Relaxed structures: amorphous SiO2/HfO2 with an oxide layer of 50% V and 50% Yb

Each slab has the added oxide between SiO2 below and HfO2 above. Learned potentials melted, quenched and relaxed it. DFT then relaxed only its middle, for up to 12 steps.

A slab (Hf24O112Si24V4Yb4), relaxed in r2SCAN:
168
Lattice="10.5 0 0 0 10.5 0 0 0 30" pbc="T T F"
O 2.104 0.169 5.529
O 1.002 2.716 5.467
O 2.278 7.878 5.488
O 9.487 4.816 5.584
O 1.642 5.239 5.595
O 3.65 2.209 5.732
O 10.461 9.365 5.791
Si 0.465 4.179 6.009
Si 2.14 1.703 6.081
Si 1.547 9.244 6.07
O 7.857 9.764 6.137
O 6.905 5.936 6.232
O 4.192 6.049 6.174
Si 2.596 6.413 6.193
O 9.032 7.354 6.174
O 5.622 3.816 6.331
Si 8.516 5.862 6.445
O 6.033 1.217 6.503
Si 9.152 8.893 6.603
Si 4.952 2.414 6.679
Si 5.515 5.344 6.846
Si 6.982 0.121 7.206
O 0.287 3.91 7.599
O 2.01 1.713 7.717
O 2.138 6.531 7.748
O 1.738 9.137 7.674
O 8.753 5.523 8.009
O 6.092 9.52 8.036
O 8.085 0.843 8.189
O 4.447 2.524 8.23
O 9.304 9.105 8.238
O 5.449 5.414 8.482
O 3.814 0.083 8.597
Si 2.284 7.912 8.571
Si 9.769 4.477 8.699
Si 3.244 1.565 8.76
O 3.886 8.082 8.819
Si 4.805 9.402 9.007
Si 8.962 10.372 9.204
O 8.994 3.319 9.518
O 0.018 5.467 9.732
O 1.505 7.818 9.948
O 10.36 0.244 9.989
Si 5.504 5.207 10.118
O 2.912 2.12 10.217
O 7.911 10.221 10.439
O 6.889 4.479 10.61
O 5.117 9.275 10.605
O 4.246 4.335 10.7
O 5.426 6.651 10.843
Si 8.231 3.622 10.935
Si 3.008 3.422 11.193
O 1.602 4.221 11.224
Si 0.297 5.163 11.281
Si 0.274 0.114 11.585
O 7.823 2.192 11.598
Si 1.662 7.823 11.552
Si 4.847 7.974 11.588
Si 7.984 0.577 11.83
O 9.38 4.464 11.811
O 3.244 7.753 11.914
O 1.158 1.378 11.993
O 0.994 9.223 12.005
O 0.725 6.548 12.076
O 9.433 0.251 12.469
O 3.079 2.888 12.74
O 6.931 10.452 12.847
O 5.637 8.223 12.975
Si 1.722 2.135 13.305
Si 6.881 9.023 13.695
O 0.568 3.24 13.844
O 8.162 8.041 13.883
O 1.982 1.163 14.516
O 1.66 7.559 14.66
O 8.536 2.321 14.86
Yb 9.796 7.27 15.002
V 9.801 3.356 15.09
O 5.971 4.6 15.082
O 3.067 5.01 15.123
O 9.022 4.92 15.243
O 6.563 9.651 15.156
V 4.495 4.108 15.725
O 4.274 2.394 15.837
V 2.289 6.505 15.805
Yb 6.63 1.325 16.004
O 9.511 8.988 16.226
Yb 2.007 1.642 16.504
O 0.729 6.136 16.489
O 0.167 2.963 16.605
Hf 7.425 5.135 16.758
O 6.129 6.716 16.794
O 8.453 0.683 16.871
O 8.69 6.829 16.942
Yb 7.125 8.603 16.936
O 3.397 7.089 16.963
O 6.712 3.222 17.13
O 0.771 0.134 17.231
O 5.647 10.442 17.313
O 4.475 4.576 17.396
V 9.65 10.169 17.478
O 9.052 4.643 18.307
Hf 10.254 6.533 18.308
Hf 4.875 6.465 18.457
O 1.816 2.173 18.579
O 0.801 8.173 18.677
O 8.551 9.214 18.698
O 6.624 5.224 18.763
Hf 0.034 3.206 18.896
Hf 5.598 3.327 18.911
O 1.072 5.048 18.908
O 6.76 1.564 18.994
O 6.007 8.344 18.962
O 9.656 1.359 19.175
Hf 5.389 10.486 19.204
O 4.355 1.842 19.587
O 3.47 10.007 19.631
O 4.276 4.725 19.748
O 3.435 7.089 19.696
O 9.026 6.813 19.965
Hf 2.061 8.537 20.132
Hf 2.501 1.392 20.264
Hf 7.995 5.084 20.297
Hf 7.626 8.33 20.288
Hf 8.126 1.705 20.365
Hf 2.459 5.213 20.364
O 9.245 3.446 20.531
O 6.692 3.386 20.72
O 1.558 3.275 20.799
O 6.828 10.246 20.778
O 1.287 10.346 20.842
O 6.657 6.683 20.888
O 1.295 6.788 20.931
O 7.857 1.542 22.442
O 7.86 5.049 22.445
O 7.858 8.541 22.449
O 2.61 1.546 22.454
O 2.613 5.044 22.461
O 2.61 8.539 22.454
O 0.085 1.545 22.644
O 5.33 1.535 22.642
O 0.086 5.041 22.648
O 0.085 8.543 22.642
O 5.333 8.535 22.649
O 5.335 5.038 22.651
Hf 1.203 3.293 22.943
Hf 6.446 3.287 22.926
Hf 1.204 6.792 22.939
Hf 6.452 6.788 22.936
Hf 1.201 10.292 22.934
Hf 6.447 10.287 22.931
Hf 3.866 1.534 24.039
Hf 9.113 1.542 24.028
Hf 3.869 5.035 24.044
Hf 9.113 5.041 24.031
Hf 3.865 8.534 24.04
Hf 9.116 8.542 24.031
O 2.574 3.287 24.418
O 7.821 3.294 24.394
O 2.574 6.794 24.416
O 7.823 6.793 24.41
O 2.574 10.291 24.405
O 7.822 10.298 24.4
O 5.017 3.281 24.462
O 10.261 3.29 24.464
O 5.017 6.783 24.467
O 10.263 6.794 24.457
O 5.017 10.284 24.464
O 10.263 10.292 24.457

A slab (Hf24O112Si24V4Yb4), relaxed in r2SCAN:
168
Lattice="10.5 0 0 0 10.5 0 0 0 30" pbc="T T F"
O 3.56 4.599 5.396
O 1.228 3.155 5.599
O 6.222 5.467 5.65
O 5.62 2.829 5.722
O 1.014 5.761 5.749
O 0.452 0.403 5.993
Si 5.069 4.354 6.042
Si 2.032 4.522 6.048
O 6.392 0.08 6.107
O 8.871 6.285 6.064
O 6.923 8.059 6.171
O 0.21 8.219 6.254
Si 7.275 6.494 6.405
Si 0.953 1.858 6.56
Si 10.4 6.647 6.55
Si 6.131 1.59 6.674
Si 10.399 9.663 6.926
Si 7.186 9.444 6.986
O 8.786 9.761 7.096
O 2.431 1.623 7.169
O 7.603 1.926 7.233
O 10.278 2.245 7.614
O 4.848 4.446 7.649
O 2.263 4.556 7.66
O 5.017 1.381 7.827
O 8.531 4.134 7.989
O 7.056 6.276 7.996
Si 8.781 2.547 8.121
O 0.083 6.417 8.16
Si 3.51 1.493 8.361
O 0.661 9.747 8.371
O 6.623 9.384 8.521
Si 3.548 4.322 8.618
Si 7.683 5.137 8.927
O 3.064 0.186 9.171
O 3.448 2.837 9.266
Si 1.669 9.977 9.624
O 8.665 2.209 9.698
Si 10.341 5.983 9.709
O 3.639 5.419 9.782
O 6.567 4.459 9.863
O 8.748 5.861 9.905
Si 6.691 9.522 10.117
O 0.546 4.588 10.18
O 6.736 0.622 10.321
O 2.26 8.699 10.387
O 0.726 0.284 10.675
O 0.417 7.045 10.758
Si 7.752 1.678 10.928
O 7.928 8.864 11.013
O 5.588 8.937 11.205
Si 3.57 5.301 11.403
Si 6.472 4.29 11.473
Si 1.686 7.694 11.512
O 6.813 2.723 11.725
Si 0.969 4.089 11.682
O 0.511 2.575 11.808
O 2.582 4.1 11.81
Si 0.057 1.077 11.884
O 2.902 6.686 11.929
O 8.892 1.085 11.97
O 5.037 4.87 11.959
O 7.646 5.057 12.248
Si 6.846 8.746 12.315
O 1.098 8.454 12.793
O 0.351 4.95 12.89
O 6.797 7.337 13.09
O 0.383 0.454 13.343
O 7.048 9.943 13.357
Si 7.605 6.018 13.54
Si 0.775 9.469 14.014
O 9.077 6.304 14.102
Yb 8.495 0.515 14.33
O 9.454 3.22 14.543
V 10.246 4.679 14.593
O 6.786 5.123 14.674
O 9.795 9.223 14.688
O 6.763 2.224 14.872
O 1.987 9.486 15.016
O 1.231 4.517 15.457
V 6.728 3.719 15.709
O 7.08 7.506 15.934
Yb 9.331 7.535 15.997
O 3.442 1.577 16.072
O 7.573 0.06 16.191
Yb 5.53 0.954 16.227
O 4.837 9.42 16.185
O 9.635 5.377 16.288
O 5.201 3.648 16.517
V 5.69 7.99 16.736
O 4.376 6.923 16.783
Yb 2.7 8.61 16.766
O 0.816 7.668 16.884
O 7.757 3.569 17.062
O 0.988 2.629 17.223
V 2.357 1.601 17.355
Hf 0.6 4.68 17.461
O 2.044 10.487 17.793
O 9.123 8.641 17.858
Hf 7.857 10.104 18.103
O 6.197 1.024 18.266
Hf 4.429 4.458 18.265
O 2.497 5.201 18.27
O 6.304 8.576 18.314
O 3.265 2.553 18.622
O 8.983 1.214 18.715
O 10.174 6.183 18.788
O 5.66 5.864 18.889
Hf 0.362 8.076 18.879
Hf 8.03 3.056 19.023
O 9.89 3.798 18.995
O 2.384 7.841 18.974
O 5.968 3.378 19.412
O 10.482 9.642 20.016
Hf 5.83 1.143 20.249
Hf 2.602 6.327 20.228
O 7.471 9.989 20.205
O 4.821 10.004 20.338
O 3.901 4.613 20.359
O 7.983 4.578 20.435
Hf 6.006 8.464 20.354
Hf 2.484 2.976 20.497
Hf 9.914 5.268 20.52
Hf 9.595 0.672 20.569
O 1.305 4.622 20.601
Hf 6.082 5.201 20.692
O 0.749 1.863 20.905
O 7.769 1.918 20.891
O 0.697 7.024 20.896
O 4.441 7.089 20.944
O 4.178 2.021 21.027
O 7.355 7.004 20.954
O 2.492 3.408 22.568
O 5.995 3.411 22.565
O 9.486 3.414 22.569
O 2.508 8.657 22.561
O 6.002 8.66 22.561
O 9.494 8.662 22.567
O 2.497 0.881 22.757
O 6.001 0.885 22.756
O 9.499 0.884 22.759
O 2.501 6.129 22.761
O 6.001 6.132 22.763
O 9.5 6.135 22.771
Hf 4.249 1.999 23.046
Hf 7.749 2.003 23.048
Hf 4.252 7.248 23.047
Hf 0.748 1.997 23.05
Hf 0.753 7.245 23.05
Hf 7.749 7.251 23.053
Hf 2.503 9.91 24.146
Hf 6.002 9.913 24.145
Hf 2.498 4.661 24.153
Hf 5.997 4.662 24.153
Hf 9.496 4.662 24.157
Hf 9.5 9.914 24.151
O 0.742 3.365 24.523
O 4.247 3.368 24.52
O 7.742 3.369 24.526
O 0.757 8.616 24.517
O 4.256 8.618 24.519
O 7.746 8.62 24.525
O 0.75 0.557 24.576
O 4.25 0.56 24.571
O 7.752 0.563 24.573
O 0.752 5.807 24.583
O 4.247 5.811 24.579
O 7.747 5.812 24.583

A slab (Hf24O112Si24V4Yb4), relaxed in r2SCAN:
168
Lattice="10.5 0 0 0 10.5 0 0 0 29" pbc="T T F"
O 8.038 7.598 5.012
O 9.515 9.741 5.035
O 1.297 8.131 5.098
O 1.614 5.299 5.215
O 1.598 0.231 5.262
O 8.597 4.931 5.398
O 2.584 2.646 5.512
O 6.602 9.758 5.491
Si 8.099 9.102 5.642
Si 0.568 9.525 5.595
Si 1.216 6.733 5.939
O 4.185 0.449 5.973
O 0.085 3.268 6.01
Si 1.607 3.85 6.02
Si 8.619 6.443 5.976
Si 2.69 1.112 6.095
O 10.165 6.702 6.378
Si 9.147 3.828 6.474
O 7.977 2.748 6.639
Si 5.559 10.349 6.631
O 0.426 9.484 7.222
O 7.773 6.522 7.349
O 2.138 6.81 7.274
O 8.351 9.051 7.254
O 6.371 1.012 7.378
O 2.039 4.202 7.538
O 2.243 1.185 7.664
O 9.152 0.88 7.84
Si 7.746 1.691 7.835
O 5.19 9.317 7.863
O 9.245 4.48 7.982
Si 9.56 9.828 8.009
Si 2.451 5.575 8.286
Si 8.066 5.465 8.53
O 4.051 5.562 8.532
O 6.657 4.666 8.609
Si 1.966 1.101 9.278
O 7.353 2.142 9.412
Si 5.288 4.909 9.452
O 4.82 0.843 9.59
O 1.633 5.818 9.65
Yb 4.194 9.355 9.609
O 9.618 9.533 9.622
O 0.366 1.282 9.704
O 2.293 10.1 9.661
O 8.388 6.093 9.962
O 5.082 3.414 10.099
Si 5.766 1.931 10.151
O 2.57 2.267 10.31
O 10.427 4.03 10.625
Si 10.232 0.136 10.687
O 5.817 5.862 10.664
Si 0.977 5.141 10.947
O 3.936 7.727 10.91
Yb 8.804 2.878 11.007
Si 7.36 5.84 11.235
O 6.259 1.342 11.628
O 9.195 0.915 11.684
Si 2.335 2.732 11.848
O 0.715 9.991 11.791
O 2.235 4.431 11.854
O 7.709 4.412 11.869
O 0.595 6.206 12.115
O 7.573 7.135 12.152
O 4.469 9.804 12.34
Si 4.066 8.143 12.421
O 1.116 2.108 12.629
Si 5.799 0.197 12.733
Yb 0.641 8.226 12.737
O 3.729 2.682 12.75
O 6.901 9.589 13.104
O 2.682 7.699 13.19
O 5.199 7.419 13.328
Si 7.75 8.22 13.335
O 9.258 8.692 13.419
Yb 0.018 0.637 13.698
Hf 2.065 5.668 13.687
O 5.522 1.176 14.021
V 4.769 2.749 14.146
O 5.888 4.084 14.162
Hf 5.517 6.022 14.633
O 1.235 4.223 14.655
O 3.667 5.555 14.746
O 7.435 7.287 14.713
O 0.926 9.338 14.686
O 8.834 0.861 14.899
O 0.959 6.745 15.215
O 1.432 1.526 15.433
O 3.918 2.729 15.572
Si 0.658 8.239 15.825
O 6.493 0.069 16.085
O 3.638 0.316 16.233
Si 7.892 0.933 16.156
O 7.58 2.591 16.387
O 9.586 8.36 16.422
Hf 0.848 4.699 16.473
O 9.356 5.353 16.491
O 5.803 6.523 16.544
V 2.517 1.658 16.641
Hf 8.082 6.912 16.587
O 10.15 3.166 17.111
V 5.116 0.087 17.295
V 8.552 3.673 17.338
O 1.398 8.577 17.265
O 2.261 3.349 17.465
O 8.654 0.486 17.563
O 5.03 9.022 17.822
O 1.164 0.815 17.922
O 7.422 5.115 17.892
O 1.785 5.787 17.885
Hf 10.293 9.826 18.111
O 7.357 7.885 18.15
O 6.15 1.021 18.313
O 3.749 1.14 18.471
Hf 5.387 6.994 18.466
O 8.309 3.054 18.961
O 4.705 4.831 19.039
O 10.025 7.861 19.027
O 3.629 7.365 19.137
Hf 1.692 7.59 19.145
Hf 2.612 4.516 19.318
Hf 2.277 0.946 19.629
Hf 7.604 0.955 19.605
Hf 6.635 4.366 19.617
O 9.209 10.104 19.786
Hf 8.254 8.264 19.884
O 1.417 9.589 19.916
O 1.706 2.811 20.077
O 6.629 6.376 20.13
O 1.427 5.943 20.234
O 6.767 9.667 20.193
O 6.37 2.537 20.298
O 2.598 0.922 21.807
O 7.849 0.922 21.811
O 2.596 4.422 21.809
O 7.848 4.422 21.813
O 2.598 7.922 21.806
O 7.85 7.921 21.811
O 0.07 0.922 21.999
O 5.32 0.922 22.003
O 0.068 4.423 22.004
O 5.318 4.42 22.003
O 0.069 7.922 22.003
O 5.322 7.921 22.002
Hf 1.184 2.673 22.29
Hf 6.436 2.672 22.296
Hf 1.184 6.173 22.29
Hf 6.435 6.17 22.294
Hf 1.185 9.672 22.288
Hf 6.436 9.671 22.293
Hf 3.848 0.92 23.393
Hf 9.101 0.92 23.394
Hf 3.847 4.419 23.394
Hf 9.098 4.421 23.397
Hf 3.849 7.92 23.39
Hf 9.099 7.922 23.396
O 2.553 2.674 23.765
O 4.995 2.671 23.82
O 7.805 2.674 23.77
O 10.246 2.67 23.817
O 2.552 6.176 23.764
O 4.993 6.169 23.816
O 7.803 6.173 23.769
O 10.246 6.172 23.818
O 2.554 9.675 23.763
O 4.995 9.67 23.816
O 7.804 9.674 23.768
O 10.247 9.672 23.816

A slab (Hf24O112Si24V4Yb4), relaxed in r2SCAN:
168
Lattice="10.5 0 0 0 10.5 0 0 0 30" pbc="T T F"
O 6.117 7.909 5.517
O 3.55 8.438 5.455
O 0.806 8.001 5.65
O 8.722 7.001 5.688
O 2.307 5.9 5.896
O 5.354 0.035 6.114
Si 2.321 7.546 6.077
Si 4.986 8.916 6.142
O 6.654 5.325 6.157
Si 7.18 6.887 6.247
O 6.625 2.439 6.519
Si 10.06 7.42 6.554
Si 6.469 0.862 7.039
O 7.717 10.283 6.983
O 0.992 3.598 7.09
Si 6.401 3.985 7.1
Si 1.484 5.181 7.145
O 0.138 6.085 7.314
O 9.618 8.591 7.605
O 4.889 4.062 7.67
O 7.299 7.582 7.733
O 2.421 7.739 7.692
O 4.834 8.659 7.748
Si 8.091 9.01 7.97
O 7.447 4.266 8.299
Si 1.266 2.675 8.425
O 2.571 5.163 8.371
O 0.709 1.144 8.538
Si 3.432 8.661 8.542
O 2.777 10.134 8.535
O 2.889 2.609 8.616
O 6.251 1.048 8.664
Si 3.678 4.028 8.736
Si 1.526 0.081 9.416
O 7.71 9.433 9.459
O 0.572 3.416 9.713
O 0.669 9.264 9.724
Si 7.372 4.768 9.887
Si 6.947 0.269 9.982
O 3.784 8.167 9.992
O 8.697 5.627 10.106
O 6.077 5.743 10.236
O 4.038 4.255 10.277
O 8.119 0.977 10.839
O 2.025 0.611 10.853
O 5.808 10.348 11.039
O 7.294 3.651 11.125
O 10.398 7.251 11.052
Si 4.849 5.279 11.203
Si 0.444 8.723 11.23
Si 0.509 3.33 11.349
Si 9.469 6.027 11.479
Si 3.417 8.052 11.51
O 2.052 2.99 11.825
O 3.926 6.509 11.818
O 10.151 2.046 11.857
O 10.352 4.712 11.881
O 1.923 8.452 11.916
O 10.031 9.834 11.963
Si 9.204 0.752 12.051
Si 2.486 1.458 12.153
O 4.053 1.122 12.383
O 5.343 4.516 12.54
Si 5.086 10.382 12.488
O 8.472 6.639 12.602
O 4.313 8.905 12.568
Si 6.739 3.648 12.703
O 6.485 2.224 13.383
O 8.503 0.676 13.498
O 1.786 0.934 13.537
O 1.768 6.081 13.588
O 7.655 4.403 13.793
O 6.005 10.35 13.818
Yb 3.705 6.898 14.143
O 1.133 3.493 14.234
Si 7.123 1.001 14.318
Hf 7.568 6.256 14.313
O 5.728 6.585 14.707
V 1.58 5.035 14.89
O 3.475 2.505 15.021
V 1.894 1.859 15.063
O 3.22 5.278 15.529
O 10.389 1.671 15.591
O 3.361 8.045 15.749
O 0.326 5.792 15.822
O 7.318 1.081 15.903
O 8.419 6.801 16.016
O 2.188 0.78 16.408
O 1.593 3.386 16.608
O 9.194 4.06 16.6
O 4.978 1.1 16.85
V 10.457 2.849 16.756
Yb 3.93 9.729 16.799
Hf 3.985 2.778 17.041
Yb 4.625 6.446 16.971
V 9.396 5.795 17.051
O 5.251 4.304 17.21
O 5.546 8.402 17.276
Hf 6.73 1.001 18.019
O 10.416 2.133 18.338
O 10.455 6.408 18.255
O 8.192 5.561 18.404
O 3.132 6.538 18.506
O 2.758 2.413 18.604
O 7.824 2.625 18.593
O 2.764 9.678 18.609
O 7.89 9.822 18.555
O 0.204 9.714 18.692
O 5.805 6.298 18.865
Yb 1.382 7.881 18.931
Hf 1.371 0.815 19.022
O 5.347 2.444 18.954
Hf 6.517 4.275 18.978
Hf 6.465 8.346 19.059
O 5.454 10.22 19.213
Hf 9.201 2.604 20.207
O 10.268 4.324 20.214
Hf 9.312 6.009 20.205
Hf 4.074 6.211 20.234
Hf 9.25 9.675 20.169
Hf 3.784 2.909 20.288
Hf 3.888 9.599 20.312
O 5.121 4.452 20.406
O 10.335 7.792 20.393
O 0.04 0.977 20.507
O 5.106 8.016 20.511
O 7.862 7.958 20.54
O 2.81 0.915 20.657
O 7.975 0.905 20.701
O 7.776 4.392 20.671
O 2.687 4.506 20.686
O 2.621 7.958 20.699
O 3.783 2.685 22.33
O 9.032 2.682 22.329
O 3.784 6.174 22.329
O 9.032 6.179 22.328
O 3.786 9.674 22.324
O 9.038 9.677 22.328
O 1.253 2.677 22.519
O 6.503 2.679 22.523
O 1.254 6.176 22.52
O 6.505 6.177 22.525
O 1.258 9.678 22.527
O 6.509 9.676 22.517
Hf 2.37 0.929 22.809
Hf 7.622 0.929 22.805
Hf 2.373 4.428 22.811
Hf 7.622 4.428 22.811
Hf 2.373 7.926 22.807
Hf 7.625 7.926 22.81
Hf 5.035 2.677 23.916
Hf 10.284 2.678 23.913
Hf 5.035 6.175 23.916
Hf 10.286 6.177 23.914
Hf 5.038 9.675 23.909
Hf 10.285 9.676 23.916
O 0.929 0.929 24.338
O 3.739 0.93 24.28
O 6.18 0.924 24.33
O 8.986 0.931 24.281
O 0.933 4.425 24.337
O 3.74 4.434 24.289
O 6.184 4.424 24.34
O 8.99 4.434 24.287
O 0.935 7.925 24.337
O 3.742 7.928 24.279
O 6.185 7.929 24.337
O 8.992 7.929 24.286

A slab (Hf24O112Si24V4Yb4), relaxed in r2SCAN:
168
Lattice="10.5 0 0 0 10.5 0 0 0 30" pbc="T T F"
O 10.174 3.996 5.439
O 0.719 6.55 5.506
O 10.313 9.225 5.599
O 7.575 3.194 5.74
O 9.475 1.37 5.83
O 2.319 4.42 5.817
O 6.128 1.006 5.916
Si 9.132 2.937 6.147
O 4.923 3.544 6.091
Si 0.816 5 6.071
Si 0.765 8.012 6.21
O 2.261 8.677 6.27
Si 6.217 2.586 6.418
O 4.152 6.164 6.359
Si 10.264 0.127 6.483
O 5.412 8.695 6.493
Si 3.755 4.588 6.59
O 3.888 0.28 6.67
O 1.303 0.606 6.699
Si 5.433 10.312 6.811
Si 2.505 10.096 7.072
Si 4.936 7.294 7.236
O 0.504 5.069 7.669
O 6.242 6.45 7.683
O 9.269 3.171 7.751
O 0.287 7.834 7.754
O 9.679 10.195 7.946
O 6.409 2.52 8.043
O 8.171 8.088 8.104
O 3.454 4.271 8.153
O 6.099 10.469 8.293
Si 9.75 4.507 8.536
O 4.032 7.667 8.54
Si 9.619 8.668 8.504
O 8.523 5.543 8.662
Si 7.463 6.754 8.675
O 2.544 9.824 8.664
Si 6.594 1.3 9.104
Si 3.991 3.36 9.493
Si 3.226 8.643 9.522
O 4.911 1.967 9.689
O 10.411 3.936 9.93
O 9.977 8.612 10.056
O 2.554 3.167 10.206
O 6.93 7.133 10.17
O 2.072 7.744 10.231
O 4.921 4.468 10.289
O 7.488 1.242 10.429
O 4.182 9.434 10.513
Si 1.097 3.283 10.915
Si 0.666 7.979 10.967
O 0.816 1.848 11.573
O 10.456 6.637 11.57
Si 5.485 4.379 11.779
Si 6.686 7.221 11.798
Si 6.808 1.45 11.947
O 5.761 0.287 12.14
O 6.485 3.062 12.055
O 1.205 4.396 12.131
Si 4.638 9.578 12.062
O 6.42 5.63 12.171
O 0.818 8.984 12.211
O 5.409 8.139 12.263
O 7.941 7.785 12.599
Si 0.089 5.413 12.671
O 4.267 4.235 12.838
O 3.402 10.037 12.949
Yb 1.472 0.446 12.955
O 9.222 4.699 13.089
O 7.829 1.393 13.248
Yb 9.701 8.322 13.449
O 9.945 10.442 13.79
O 0.562 6.4 13.937
Yb 7.809 3.621 14.15
Si 8.701 0.668 14.486
V 4.526 4.154 14.612
O 5.343 5.822 14.614
O 5.716 2.973 14.681
O 1.392 1.718 14.827
O 9.146 2.12 15.198
O 2.994 3.901 15.246
O 7.998 10.126 15.487
Si 0.391 6.633 15.57
O 9.989 8.008 15.576
O 9.892 5.36 15.979
V 0.343 2.063 16.063
O 7.463 4.519 16.083
O 7.469 6.951 16.185
V 5.829 6.058 16.266
O 1.704 6.59 16.429
O 4.925 4.59 16.784
O 4.933 7.302 16.856
Hf 8.254 8.683 16.948
O 0.163 0.655 16.96
V 8.523 5.506 17.059
O 0.819 3.342 17.154
Yb 2.656 4.8 17.206
O 9.234 7.044 17.867
O 6.87 8.761 18.344
O 6.602 5.769 18.434
O 3.493 3.184 18.522
O 8.923 4.704 18.54
O 9.272 9.341 18.609
O 6.326 2.415 18.772
O 3.896 5.848 18.826
O 4.098 8.991 18.776
Hf 5.342 4.059 18.924
O 1.064 5.6 18.912
O 9.216 2.139 18.997
Hf 5.311 7.503 19.024
Hf 10.424 0.473 19.072
Hf 0.279 7.594 19.191
O 1.271 9.425 19.199
Hf 0.172 3.693 19.337
O 1.26 1.853 19.484
Hf 7.621 2.192 20.242
Hf 3.003 2.37 20.303
Hf 7.947 5.681 20.311
Hf 2.976 9.155 20.309
Hf 7.894 9.224 20.289
Hf 2.675 5.699 20.417
O 6.901 0.358 20.465
O 6.789 4.127 20.535
O 6.851 7.423 20.504
O 1.686 7.435 20.588
O 9.44 7.397 20.641
O 1.661 3.945 20.702
O 9.503 0.2 20.809
O 3.718 0.514 20.758
O 4.232 4.008 20.789
O 9.411 4.117 20.838
O 4.184 7.444 20.826
O 2.973 2.222 22.436
O 8.224 2.224 22.441
O 2.965 5.708 22.439
O 8.215 5.708 22.441
O 2.972 9.212 22.438
O 8.224 9.212 22.439
O 0.247 2.214 22.631
O 5.498 2.217 22.634
O 0.241 5.71 22.635
O 5.491 5.716 22.64
O 0.248 9.209 22.627
O 5.494 9.213 22.634
Hf 4.383 0.467 22.922
Hf 9.634 0.461 22.921
Hf 4.377 3.965 22.926
Hf 9.624 3.961 22.927
Hf 4.377 7.463 22.926
Hf 9.629 7.46 22.923
Hf 1.715 2.213 24.019
Hf 6.966 2.216 24.023
Hf 1.71 5.709 24.023
Hf 6.961 5.714 24.026
Hf 1.714 9.209 24.019
Hf 6.964 9.213 24.021
O 0.567 0.459 24.446
O 3.006 0.465 24.387
O 5.817 0.465 24.449
O 8.257 0.466 24.388
O 3.001 3.962 24.397
O 8.251 3.965 24.402
O 3.002 7.461 24.394
O 8.254 7.462 24.392
O 0.56 3.96 24.453
O 5.81 3.965 24.455
O 0.563 7.462 24.451
O 5.813 7.468 24.456
